Relaxed structures from a DFT study of an In dangling bond (backed by two As and two O) near the interface of Al2O3 on In-terminated InAs(001)

They can include metastable forms and reference structures, such as a clean host or a free molecule. Learned potentials proposed many of the starting structures, and made any amorphous part.

A reaction's end (Al62As40H3In48O104, net moment 1 μB), relaxed in r2SCAN:
257
Lattice="12.2171 0 0 0 12.2171 0 -0.1269 -0.2775 28.9809" pbc="T T T"
In 3.294 5.433 0.017
In 2.697 0.186 0.321
In 6.304 8.748 0.51
In 11.943 9.028 0.507
In 6.165 2.997 0.619
In 8.938 6.134 0.553
In 9.232 11.827 0.633
As 1.371 4.197 1.433
As 4.424 7.328 1.627
As 1.446 10.593 1.773
As 10.717 1.341 1.896
As 4.394 1.501 1.86
As 7.388 10.61 1.985
As 7.537 4.591 2.126
As 10.614 7.418 2.076
In 0.051 5.8 3.243
In 2.976 8.97 3.2
In 2.83 3.014 3.33
In 9.139 2.932 3.37
In 9.022 9.041 3.411
In 0 12.067 3.446
In 5.871 12.155 3.44
In 5.876 6.054 3.48
As 1.465 7.455 4.785
As 1.447 1.437 4.944
As 7.526 1.425 4.863
As 10.677 4.43 4.889
As 4.37 4.466 4.927
As 7.468 7.56 4.948
As 4.403 10.503 4.866
As 10.588 10.566 4.9
In 9.059 5.974 6.346
In 12.108 8.961 6.346
In 5.976 2.94 6.389
In 2.941 12.069 6.422
In 9.029 12.091 6.406
In 12.102 2.908 6.479
In 2.914 6.025 6.465
In 5.961 9.076 6.471
As 4.468 1.4 7.932
As 7.505 4.482 7.9
As 10.55 7.489 7.917
As 1.375 10.535 7.896
As 10.528 1.399 7.962
As 1.385 4.482 7.976
As 4.46 7.525 7.999
As 7.496 10.605 7.976
In 2.934 2.943 9.447
In 12.061 12.051 9.432
In 5.982 -0.077 9.513
In 8.998 2.96 9.452
In 5.994 5.965 9.499
In 12.026 5.96 9.492
In 9.005 9.011 9.45
In 2.92 9.085 9.467
As 1.355 1.418 10.931
As 1.37 7.526 10.935
As 7.471 1.506 11.042
As 4.458 4.418 11.025
As 7.511 7.489 11.039
As 4.418 10.63 11.017
As 10.53 10.551 10.971
As 10.516 4.416 11.057
In 9.027 -0.072 12.447
In 2.874 5.986 12.438
In 2.881 -0.017 12.501
In 12.027 2.826 12.541
In 5.886 9.003 12.504
In 12.093 9.035 12.471
In 9.018 5.938 12.616
In 5.945 2.954 12.68
As 7.402 10.69 13.929
As 1.382 4.404 13.976
As 4.274 7.52 14.023
H 7.589 7.514 13.962
As 1.251 10.746 13.97
As 10.66 7.501 14.057
As 10.565 1.277 14.171
As 4.385 1.37 14.196
As 7.353 4.574 14.264
H 7.352 7.719 14.639
In 9.334 9.498 15.169
In 8.701 2.638 15.359
In 2.854 9.344 15.405
In 3.119 3.229 15.531
In 0.063 5.96 15.566
In 5.834 11.929 15.714
In 5.619 6.03 15.827
In 11.965 11.921 15.846
O 7.181 1.351 16.051
O 4.67 10.093 16.175
O 11.103 10.017 16.292
O 3.978 4.831 16.58
O 6.743 7.856 16.555
O 10.988 5.226 16.893
O 1.573 6.706 16.946
Al 5.289 8.735 17.122
O 8.422 9.956 17.23
O 1.318 0.02 17.254
O 4.319 7.302 17.339
O 2.373 2.571 17.382
O 9.047 2.698 17.401
O 9.671 7.809 17.484
O 1.863 9.543 17.476
O 11.51 1.569 17.749
Al 3.137 6.007 17.676
Al 9.756 6.024 17.736
Al 7.955 8.298 17.724
Al 7.236 1.338 17.805
O 8.148 5.33 17.811
Al 10.771 9.23 17.827
O 6.013 0.056 17.958
Al 0.99 1.594 18.002
Al 1.355 8.01 18.11
Al 1.925 11.063 18.401
O 8.666 0.512 18.496
Al 8.263 3.772 18.543
O 5.838 9.575 18.554
Al 8.741 11.021 18.577
Al 10.031 1.762 18.692
O 6.767 2.796 18.731
O 10.485 10.679 18.824
O 11.999 8.411 18.855
Al 2.958 3.096 18.982
O 2.621 4.826 19.021
Al 5.153 11.16 18.979
O 3.479 11.37 18.974
O 2.477 7.335 19.276
O 7.54 7.695 19.319
O 5.516 5.123 19.451
O 10.026 5.978 19.477
O 1.632 2.075 19.655
O 9.255 3.067 19.853
Al 6.368 6.498 19.933
O 8.095 10.17 19.929
O 0.832 11.505 19.879
Al 5.825 3.535 20.047
O 4.274 2.611 20.075
Al 6.588 9.151 20.237
Al 11.248 11.522 20.176
O 10.659 0.949 20.301
O 0.253 6.169 20.312
O 11.602 3.394 20.394
O 5.289 7.835 20.399
Al 11.138 5.03 20.457
Al 1.952 5.665 20.464
Al 11.652 7.803 20.542
Al 3.575 7.903 20.53
O 5.588 10.739 20.752
Al 9.098 6.607 20.891
O 9.915 8.163 20.975
Al 0.842 2.794 21.076
O 2.996 9.411 21.22
O 7.484 6.079 21.26
Al 1.583 -0.059 21.413
Al 10.124 2.4 21.354
Al 8.967 9.735 21.443
O 3.104 6.516 21.506
O 10.638 10.545 21.531
O 3.338 0.072 21.614
O 5.965 1.076 21.64
Al 4.264 1.629 21.632
O 6.727 3.583 21.569
O 1.725 4.224 21.613
O 10.161 5.49 21.847
O 0.328 8.285 21.922
O 7.392 8.81 21.95
Al 4.114 10.633 21.918
O 0.868 1.384 22.123
O 8.805 1.685 22.346
O 8.308 11.183 22.319
Al 6.629 11.743 22.256
Al 1.681 9.333 22.49
O 0.873 10.937 22.458
Al 7.105 2.176 22.598
Al 7.1 5.14 22.725
O 3.859 2.691 22.916
O 11.059 2.972 22.869
O 5.291 5.164 22.983
Al 4.048 6.414 22.971
Al 11.455 10.774 23.105
O 4.847 7.922 23.174
O 5.388 10.93 23.163
Al 9.01 0.204 23.448
Al 1.518 4.591 23.387
O 0.148 5.628 23.424
Al 6.56 8.153 23.394
O 10.879 0.223 23.509
O 8.495 4.341 23.506
Al 10.478 4.976 23.579
O 3.044 10.389 23.579
Al 12.11 1.694 23.656
O 7.184 0.579 23.779
Al 0.036 7.448 23.799
O 1.803 8.231 23.824
Al 4.808 3.725 23.908
O 7.25 6.611 23.965
O 2.866 5.583 24.053
O 6.368 2.853 24.164
O 11.519 9.367 24.16
O 1.094 3.145 24.288
O 10.474 6.744 24.273
Al 4.283 11.314 24.438
O 8.958 11.33 24.94
O 4.502 0.694 25.038
O 6.596 9.077 24.967
Al 8.375 3.626 25.113
Al 2.686 9.178 25.055
O 0.661 0.902 25.233
Al 6.514 1.285 25.325
O 10.117 4.127 25.306
O 4.524 4.5 25.539
Al 7.509 10.468 25.532
Al 3.456 5.956 25.737
O 0.388 7.532 25.677
Al 7.329 6.392 25.759
O 3.571 7.763 25.774
O 4.234 10.159 25.771
O 8.204 2.005 25.88
Al 1.338 2.462 25.892
Al 12.003 9.276 25.896
Al 10.456 6.909 26.009
O 1.456 10.155 25.989
O 7.283 4.616 26.147
Al 5.213 8.436 26.162
O 6.465 11.737 26.206
O 11.406 10.927 26.401
Al 0.704 11.783 26.411
O 5.819 6.837 26.493
O 8.752 7.105 26.479
Al 4.125 1.386 26.625
Al 9.723 11.173 26.553
O 5.67 2.238 26.694
O 2.794 2.384 26.748
Al 5.69 4.031 26.766
Al 10.929 4.036 26.854
O 10.731 8.449 26.909
O 8.439 9.969 26.928
O 0.207 3.136 27.025
O 11.415 5.722 27.038
O 2.315 5.654 27.053
Al 5.135 10.973 27.112
Al 0.777 6.603 27.154
Al 8.739 1.795 27.6
O 4.068 -0.033 27.739
O 9.515 0.217 27.701
O 5.534 9.387 27.707
Al 9.108 8.572 27.757
O 10.074 2.906 27.915
O 0.974 0.364 27.985
H 9.133 5.047 28.072
O 5.037 4.26 28.388
O 0.958 7.598 28.525
O 7.55 1.614 28.83
In 11.955 2.054 28.821
O 8.009 7.735 28.914
O 10.018 9.742 28.962

A reaction's end (Al62As40H3In48O104, net moment 1 μB), relaxed in r2SCAN:
257
Lattice="12.2171 0 0 0 12.2171 0 -0.1269 -0.2775 28.9809" pbc="T T T"
In 3.292 5.451 0.025
In 2.688 0.179 0.324
In 8.975 6.132 0.542
In 6.328 8.739 0.498
In 11.96 9.049 0.495
In 6.172 2.986 0.605
In 9.241 11.837 0.622
As 1.403 4.183 1.439
As 4.471 7.313 1.64
As 1.482 10.575 1.782
As 10.759 1.326 1.893
As 4.424 1.479 1.854
As 7.432 10.592 1.988
As 7.58 4.569 2.103
As 10.667 7.406 2.058
In 0.111 5.802 3.235
In 3.043 8.966 3.199
In 2.893 3.012 3.327
In 9.194 2.931 3.357
In 9.09 9.033 3.396
In 0.053 12.062 3.448
In 5.931 12.154 3.431
In 5.945 6.034 3.48
As 1.547 7.44 4.782
As 1.525 1.421 4.936
As 7.602 1.411 4.858
As 4.45 4.443 4.934
As 10.749 4.418 4.873
As 7.564 7.532 4.933
As 4.485 10.487 4.858
As 10.662 10.542 4.903
In -0.005 8.952 6.344
In 6.073 2.927 6.399
In 9.157 5.961 6.352
In 6.07 9.062 6.443
In 3.031 12.055 6.409
In 9.114 12.083 6.402
In -0.028 2.905 6.457
In 3.009 6.019 6.466
As 4.582 1.354 7.925
As 10.631 1.392 7.94
As 7.615 4.464 7.906
As 10.694 7.446 7.914
As 1.488 10.52 7.894
As 1.487 4.455 7.961
As 4.603 7.497 7.973
As 7.601 10.576 7.964
In 3.052 2.913 9.417
In 9.149 8.986 9.41
In 3.09 9.078 9.425
In -0.041 12.059 9.412
In 9.121 2.946 9.454
In 6.118 5.947 9.522
In 12.162 5.918 9.521
In 6.104 12.104 9.526
As 1.468 1.419 10.923
As 1.588 7.488 10.873
As 10.65 10.549 10.919
As 7.614 1.466 11.028
As 4.561 4.371 11
As 7.668 7.496 11.009
As 4.529 10.613 11.04
As 10.628 4.389 11.082
In 0.1 9.063 12.313
In 9.18 -0.097 12.46
In 3.024 0.034 12.512
In 3.037 5.984 12.468
In 6.096 9.045 12.501
In -0.042 2.822 12.58
In 6.072 2.911 12.644
In 9.184 6.004 12.633
H 5.876 6.21 13.109
As 4.935 7.111 13.908
As 10.952 7.529 13.855
As 1.457 10.67 13.887
As 7.571 10.685 13.926
As 1.524 4.417 14.014
As 10.742 1.202 14.189
As 4.547 1.36 14.223
As 7.598 4.449 14.199
In 9.216 9.068 15.106
In 8.861 2.518 15.397
H 8.223 7.617 15.355
In 3.29 3.247 15.544
In 0.059 5.964 15.515
In 2.814 9.116 15.542
In 12.046 11.621 15.701
In 5.946 11.806 15.726
O 7.244 1.309 16.052
O 4.704 10.012 16.112
In 6.221 5.69 16.161
O 10.992 9.873 16.242
O 4.188 4.895 16.595
O 10.797 5.282 16.675
O 6.502 7.631 16.929
O 1.452 6.62 17.022
O 1.208 0.04 17.225
Al 5.144 8.703 17.214
O 8.27 9.952 17.241
O 2.406 2.614 17.352
O 9.041 2.749 17.439
O 3.858 7.571 17.409
Al 3.11 5.987 17.549
O 1.703 9.58 17.501
O 7.955 5.282 17.576
Al 9.603 6.026 17.604
O 9.571 7.808 17.62
Al 7.215 1.35 17.808
O 11.488 1.756 17.826
Al 7.85 8.329 17.805
Al 10.703 9.211 17.833
Al 0.958 1.654 17.931
O 5.99 0.062 17.96
Al 1.298 8.008 18.128
Al 1.84 11.099 18.396
O 8.639 0.526 18.499
Al 8.239 3.815 18.568
O 5.784 9.587 18.589
Al 8.67 11.025 18.552
Al 10 1.786 18.73
O 6.732 2.824 18.711
O 10.423 10.688 18.793
O 11.923 8.406 18.856
O 3.422 11.38 18.925
Al 2.928 3.157 18.978
O 2.615 4.902 18.979
Al 5.1 11.184 18.982
O 5.545 5.14 19.403
O 9.714 5.713 19.359
O 7.536 7.66 19.436
O 2.212 7.417 19.48
O 1.598 2.13 19.605
O 9.161 3.042 19.896
O 8.038 10.178 19.931
O 0.774 11.529 19.881
Al 5.801 3.55 20.045
Al 6.266 6.534 20.019
O 4.236 2.655 20.082
Al 11.186 11.517 20.158
O 10.593 0.934 20.33
O 0.072 6.132 20.254
Al 6.519 9.188 20.279
O 11.504 3.38 20.43
Al 10.96 4.993 20.407
Al 1.843 5.75 20.413
O 5.191 7.875 20.396
Al 11.618 7.812 20.541
Al 3.471 7.929 20.577
Al 8.948 6.636 20.771
O 5.53 10.776 20.765
O 9.868 8.137 20.894
Al 0.792 2.819 21.02
O 7.377 6.108 21.328
O 2.948 9.454 21.259
Al 1.52 -0.035 21.411
Al 10.065 2.39 21.378
Al 8.924 9.734 21.428
O 3.069 6.489 21.513
O 10.599 10.52 21.521
O 3.279 0.105 21.606
Al 4.209 1.664 21.638
O 6.674 3.596 21.581
O 1.661 4.257 21.553
O 5.907 1.094 21.664
O 10.035 5.532 21.794
O 0.295 8.266 21.934
Al 4.059 10.676 21.939
O 7.34 8.829 21.97
O 0.807 1.423 22.095
O 8.268 11.192 22.315
Al 6.587 11.761 22.269
O 8.745 1.69 22.368
Al 1.626 9.356 22.507
O 0.824 10.958 22.462
Al 7.051 2.192 22.612
Al 7.052 5.151 22.772
O 3.791 2.713 22.931
O 10.97 2.999 22.904
O 5.244 5.17 23.011
Al 3.999 6.415 22.979
Al 11.404 10.787 23.1
O 4.81 7.919 23.179
O 5.347 10.942 23.174
Al 1.466 4.597 23.334
O 0.095 5.636 23.371
Al 6.519 8.155 23.417
Al 8.964 0.209 23.451
O 10.833 0.237 23.498
O 8.451 4.346 23.524
Al 10.416 4.993 23.529
Al 12.059 1.724 23.641
O 2.999 10.427 23.61
O 7.14 0.579 23.797
Al -0.001 7.444 23.773
O 1.786 8.24 23.825
Al 4.753 3.733 23.926
O 7.201 6.619 24.014
O 2.806 5.573 24.052
O 11.498 9.376 24.149
O 6.309 2.856 24.177
O 1.045 3.161 24.262
O 10.441 6.753 24.259
Al 4.258 11.324 24.462
O 8.929 11.331 24.94
O 6.562 9.088 24.986
O 4.487 0.704 25.057
Al 8.361 3.645 25.137
Al 2.676 9.18 25.056
O 0.633 0.913 25.219
Al 6.48 1.297 25.336
O 10.084 4.163 25.323
Al 7.484 10.474 25.549
O 4.495 4.533 25.557
Al 3.383 5.95 25.728
O 0.361 7.518 25.657
Al 7.315 6.409 25.801
O 3.567 7.751 25.773
O 4.213 10.16 25.791
O 8.177 2.018 25.888
Al 1.308 2.477 25.863
Al 11.994 9.279 25.879
Al 10.45 6.91 25.996
O 1.441 10.151 25.994
O 7.258 4.628 26.167
Al 5.197 8.441 26.197
O 6.447 11.747 26.227
O 11.394 10.934 26.378
Al 0.692 11.789 26.395
O 8.755 7.113 26.492
Al 9.714 11.175 26.542
Al 4.097 1.405 26.634
O 5.846 6.878 26.593
O 5.644 2.255 26.716
O 2.766 2.407 26.718
Al 5.664 4.052 26.778
Al 10.906 4.05 26.859
O 10.731 8.456 26.898
O 8.43 9.975 26.938
O 0.184 3.141 27.014
O 2.28 5.652 27.067
O 11.4 5.734 27.056
Al 5.113 10.989 27.126
Al 0.754 6.615 27.153
Al 8.733 1.793 27.597
O 4.042 -0.015 27.742
O 9.526 0.224 27.69
O 5.509 9.411 27.738
Al 9.12 8.577 27.754
O 10.062 2.909 27.923
O 0.969 0.361 27.977
H 9.123 5.049 28.05
O 5.024 4.264 28.408
O 0.972 7.632 28.501
O 7.556 1.584 28.836
In 11.949 2.047 28.797
O 8.049 7.743 28.937
O 10.04 9.756 28.952

A reaction's end (Al62As40H3In48O104, net moment 1 μB), relaxed in r2SCAN:
257
Lattice="12.2171 0 0 0 12.2171 0 -0.1269 -0.2775 28.9809" pbc="T T T"
In 3.294 5.435 0.018
In 2.696 0.186 0.321
In 6.304 8.75 0.511
In 11.943 9.028 0.506
In 6.163 2.997 0.619
In 8.937 6.133 0.551
In 9.232 11.826 0.633
As 1.371 4.199 1.434
As 4.425 7.329 1.628
As 1.446 10.593 1.773
As 10.718 1.341 1.896
As 4.394 1.501 1.86
As 7.39 10.61 1.987
As 7.537 4.591 2.125
As 10.614 7.417 2.074
In 0.05 5.8 3.244
In 2.976 8.97 3.2
In 2.831 3.014 3.33
In 9.139 2.932 3.369
In 9.024 9.04 3.411
In 0.001 12.067 3.445
In 5.871 12.155 3.44
In 5.877 6.054 3.479
As 1.465 7.455 4.786
As 1.447 1.437 4.944
As 7.526 1.425 4.863
As 10.677 4.43 4.889
As 4.371 4.466 4.926
As 7.469 7.559 4.947
As 4.403 10.503 4.866
As 10.589 10.566 4.899
In 9.059 5.973 6.347
In 12.108 8.961 6.346
In 5.976 2.94 6.389
In 2.941 12.069 6.422
In 9.029 12.091 6.405
In 12.101 2.908 6.478
In 2.915 6.025 6.465
In 5.962 9.076 6.47
As 4.468 1.4 7.931
As 7.505 4.482 7.9
As 10.55 7.489 7.917
As 1.375 10.535 7.896
As 10.528 1.398 7.961
As 1.385 4.482 7.975
As 4.461 7.525 7.998
As 7.496 10.605 7.975
In 2.934 2.943 9.446
In 9.005 9.011 9.45
In 12.061 12.051 9.432
In 5.983 -0.078 9.512
In 8.998 2.959 9.452
In 5.994 5.965 9.498
In 12.026 5.959 9.491
In 2.92 9.085 9.467
As 1.355 1.417 10.931
As 1.371 7.525 10.933
As 7.471 1.505 11.041
As 4.458 4.417 11.024
As 7.511 7.489 11.038
As 4.418 10.629 11.017
As 10.53 10.551 10.97
As 10.516 4.415 11.057
In 9.027 -0.073 12.448
In 2.873 5.985 12.437
In 2.882 -0.017 12.5
In 12.026 2.825 12.541
In 5.887 9.003 12.503
In 12.092 9.033 12.469
In 9.017 5.937 12.615
In 5.945 2.953 12.679
As 7.402 10.69 13.929
As 1.381 4.404 13.976
As 4.274 7.519 14.021
H 7.59 7.512 13.963
As 1.254 10.743 13.968
As 10.66 7.5 14.057
As 10.565 1.276 14.171
As 4.384 1.37 14.196
As 7.353 4.574 14.263
H 7.351 7.72 14.639
In 9.334 9.497 15.168
In 8.701 2.637 15.358
In 2.854 9.342 15.406
In 3.12 3.229 15.531
In 0.062 5.959 15.567
In 5.834 11.929 15.715
In 5.618 6.03 15.826
In 11.968 11.916 15.841
O 7.18 1.35 16.049
O 4.67 10.093 16.174
O 11.103 10.015 16.291
O 3.978 4.832 16.58
O 6.742 7.856 16.555
O 10.989 5.225 16.895
O 1.573 6.707 16.946
Al 5.289 8.736 17.122
O 8.423 9.955 17.23
O 1.314 0.021 17.254
O 4.318 7.303 17.338
O 2.374 2.571 17.381
O 9.041 2.695 17.401
O 9.671 7.809 17.483
O 1.863 9.544 17.477
Al 3.137 6.008 17.676
Al 9.757 6.024 17.738
Al 7.956 8.297 17.724
Al 7.239 1.34 17.804
O 11.508 1.578 17.75
O 8.149 5.33 17.812
Al 10.77 9.231 17.827
O 6.014 0.057 17.958
Al 0.989 1.596 18
Al 1.354 8.011 18.11
Al 1.924 11.065 18.402
O 8.666 0.512 18.497
Al 8.261 3.772 18.544
O 5.836 9.576 18.554
Al 8.741 11.02 18.577
Al 10.03 1.763 18.692
O 6.766 2.797 18.733
O 10.485 10.679 18.824
O 11.999 8.411 18.855
Al 2.958 3.097 18.981
O 2.621 4.826 19.021
Al 5.152 11.162 18.979
O 3.479 11.374 18.972
O 2.477 7.336 19.276
O 7.539 7.696 19.319
O 5.515 5.123 19.451
O 10.028 5.98 19.479
O 1.633 2.077 19.654
O 9.256 3.069 19.852
Al 6.368 6.499 19.934
O 8.094 10.171 19.93
O 0.831 11.506 19.88
Al 5.825 3.535 20.047
O 4.274 2.611 20.075
Al 6.587 9.152 20.237
Al 11.247 11.523 20.176
O 10.658 0.949 20.302
O 0.253 6.169 20.312
O 11.602 3.394 20.401
O 5.288 7.836 20.399
Al 11.138 5.03 20.459
Al 1.953 5.666 20.464
Al 11.651 7.803 20.541
Al 3.574 7.904 20.53
O 5.587 10.74 20.752
Al 9.099 6.607 20.894
O 9.915 8.163 20.976
Al 0.845 2.794 21.075
O 2.995 9.412 21.219
O 7.484 6.08 21.26
Al 1.582 -0.058 21.415
Al 10.124 2.401 21.355
Al 8.967 9.735 21.443
O 3.105 6.517 21.506
O 10.638 10.546 21.531
O 3.337 0.073 21.614
O 5.965 1.077 21.641
Al 4.263 1.63 21.632
O 6.726 3.584 21.57
O 1.727 4.224 21.614
O 10.16 5.489 21.848
O 0.328 8.286 21.921
O 7.391 8.811 21.95
Al 4.113 10.634 21.918
O 0.866 1.386 22.124
O 8.804 1.685 22.345
O 8.307 11.184 22.319
Al 6.628 11.744 22.256
Al 1.68 9.334 22.489
O 0.873 10.938 22.459
Al 7.105 2.177 22.598
Al 7.1 5.14 22.726
O 3.858 2.692 22.916
O 11.054 2.975 22.876
O 5.291 5.165 22.984
Al 4.048 6.415 22.971
Al 11.453 10.775 23.106
O 4.847 7.923 23.174
O 5.388 10.931 23.163
Al 9.01 0.204 23.448
Al 1.52 4.592 23.387
O 0.149 5.628 23.423
Al 6.559 8.153 23.394
O 10.878 0.224 23.51
O 8.493 4.34 23.507
Al 10.48 4.972 23.58
O 3.044 10.389 23.579
Al 12.108 1.696 23.657
O 7.184 0.58 23.78
Al 0.035 7.447 23.799
O 1.803 8.232 23.823
Al 4.807 3.725 23.909
O 7.25 6.612 23.965
O 2.867 5.584 24.053
O 6.367 2.852 24.164
O 11.518 9.367 24.16
O 1.094 3.146 24.289
O 10.475 6.743 24.273
Al 4.283 11.315 24.438
O 8.957 11.331 24.94
O 4.501 0.694 25.039
O 6.596 9.077 24.967
Al 8.374 3.627 25.114
Al 2.684 9.179 25.055
O 0.66 0.903 25.234
Al 6.514 1.285 25.325
O 10.116 4.128 25.309
O 4.523 4.499 25.539
Al 7.509 10.468 25.532
Al 3.458 5.958 25.738
O 0.388 7.532 25.677
Al 7.327 6.392 25.758
O 3.569 7.765 25.774
O 4.233 10.159 25.771
O 8.204 2.006 25.881
Al 1.338 2.462 25.893
Al 12.002 9.276 25.896
Al 10.455 6.908 26.009
O 1.455 10.156 25.989
O 7.282 4.617 26.147
Al 5.212 8.437 26.161
O 6.465 11.737 26.205
O 11.405 10.927 26.402
Al 0.703 11.783 26.412
O 5.815 6.836 26.49
O 8.75 7.105 26.479
Al 4.124 1.385 26.626
Al 9.722 11.173 26.553
O 5.67 2.237 26.695
O 2.794 2.384 26.749
Al 5.689 4.031 26.766
Al 10.928 4.037 26.856
O 10.73 8.448 26.909
O 8.439 9.969 26.928
O 0.207 3.137 27.026
O 11.415 5.723 27.039
O 2.316 5.654 27.053
Al 5.134 10.973 27.112
Al 0.777 6.604 27.154
Al 8.739 1.795 27.601
O 4.067 -0.033 27.739
O 9.514 0.217 27.702
O 5.534 9.387 27.707
Al 9.107 8.571 27.757
O 10.074 2.906 27.917
O 0.973 0.364 27.986
H 9.132 5.049 28.069
O 5.036 4.26 28.389
O 0.959 7.599 28.524
O 7.55 1.615 28.831
In 11.955 2.054 28.822
O 8.008 7.735 28.913
O 10.017 9.742 28.962
